Relaxed structures from a DFT study of Y on Al's site in GaAlAs2 (P-4m2)

They can include metastable forms and reference structures, such as a clean host or a free molecule. Learned potentials proposed many of the starting structures, and made any amorphous part.

A periodic cell (Al11As24Ga12Y, charge -3, net moment 1 μB), relaxed in DD-RSH-CAM:
48
Lattice="-4.0142 -8.0284 -5.6691 4.0142 -8.0284 5.6691 -8.0284 4.0142 5.6691" pbc="T T T"
Y -2.424 -6.07 -3.093
Al -6.093 -6.085 -2.852
Al -2.052 -10.116 -2.754
As -5.99 -4.057 -1.465
As -6.023 -8.048 -1.384
As -2.023 -3.95 -1.356
As -1.83 -12.045 -1.344
As -2.011 -8.141 -1.343
Ga -0.015 -7.996 0.024
Ga -7.982 -4.017 -0.013
Ga -4.008 -3.971 0.038
Ga -0.036 -3.964 0.046
Ga -3.987 -8.085 0.077
As -0.613 -13.987 0.959
As -7.971 -1.988 1.322
As -4.061 -10.13 1.439
As -0.074 -9.984 1.395
As -8.081 -6.01 1.44
As -4.023 -5.999 1.417
As 0.02 -5.988 1.41
As -4.03 -1.971 1.461
As -0.006 -1.965 1.457
Al -6.058 -10.064 2.829
Al -2.026 -10.063 2.815
Al 1.895 -10.083 2.81
Al -6.034 -5.995 2.798
Al -1.99 -5.999 2.8
Al -6.06 -1.995 2.818
Al 1.972 -5.942 2.899
Al -2.012 -2.01 2.853
As 2.01 -8.054 4.149
As -5.943 -8.011 4.129
As -1.902 -8.018 4.164
As -6.047 -4.002 4.227
As -6.069 0.018 4.236
As -6.03 -12.05 4.254
As -2.014 -4.023 4.251
Ga 3.967 -8.067 5.647
Ga -3.91 -8.026 5.564
Ga 0.095 -4.05 5.586
Ga 0.073 -8.008 5.664
Ga -4.036 -4.018 5.678
Ga -4.043 0.003 5.689
Ga -6.997 -8.028 6.371
As -4.106 -6.037 7.069
As -0.104 -6.012 7.106
As -4.07 -2.01 7.102
Al -2.107 -6 8.481

A periodic cell (Al11As24Ga12Y, charge -1, net moment 1 μB), relaxed in DD-RSH-CAM:
48
Lattice="-4.0142 -8.0284 -5.6691 4.0142 -8.0284 5.6691 -8.0284 4.0142 5.6691" pbc="T T T"
Al -6.082 -6.04 -2.874
Y -2.079 -5.905 -2.831
As -2.041 -12.025 -1.472
As -5.965 -4.045 -1.472
As -6.014 -8.023 -1.428
As -1.971 -8.14 -1.302
As -1.987 -3.771 -1.194
Ga -4.008 -12.045 0.016
Ga -0.049 -12.039 -0.049
Ga -4.02 -8.059 0.041
Ga -7.955 -4.061 -0.037
Ga -4.038 -3.962 0.1
Ga 0.054 -3.954 0.104
As -0.237 -14.087 1.243
As -7.872 -2.027 1.303
As -8.016 -6.039 1.434
As -4.009 -6.027 1.437
As 0.023 -6.02 1.417
As -4.042 -10.058 1.463
As 0 -10.098 1.45
As -4.01 -1.952 1.493
As 0.037 -1.935 1.469
Al -6.045 -10.058 2.843
Al -2.007 -10.051 2.831
Al 2 -10.053 2.832
Al -10.009 -5.998 2.849
Al -6.008 -6.034 2.838
Al -1.977 -5.992 2.808
Al -1.976 -2.004 2.845
Al -6.011 -1.998 2.857
As -6.006 -12.064 4.236
As -6.037 -8.044 4.232
As -1.992 -8.008 4.181
As 1.965 -8.021 4.162
As -6.004 -4.024 4.238
As -1.993 -4.01 4.234
As -6.046 0.012 4.251
Ga -3.989 -8.039 5.624
Ga -0.005 -8.032 5.652
Ga -7.972 -4.06 5.726
Ga -3.989 -4.036 5.68
Ga -4.021 0 5.666
As -4.042 -6.061 7.083
As -0.067 -6.038 7.086
As -4.018 -2.007 7.078
Al -2.049 -6.027 8.493
Al -6.013 -1.981 8.487
Ga -4.052 -4.058 11.247
